Relaxed crystal structures

W3O8 (Cmmm), relaxed in r2SCAN:
{"group": "Cmmm", "cell": {"a": 6.358, "b": 10.46, "c": 3.78}, "sites": [["W", "2a", 0, 0, 0], ["W", "4i", 0, 0.3157, 0], ["O", "2b", 0.5, 0, 0], ["O", "2d", 0, 0, 0.5], ["O", "4j", 0, 0.3108, 0.5], ["O", "8p", 0.1861, 0.1511, 0]]}
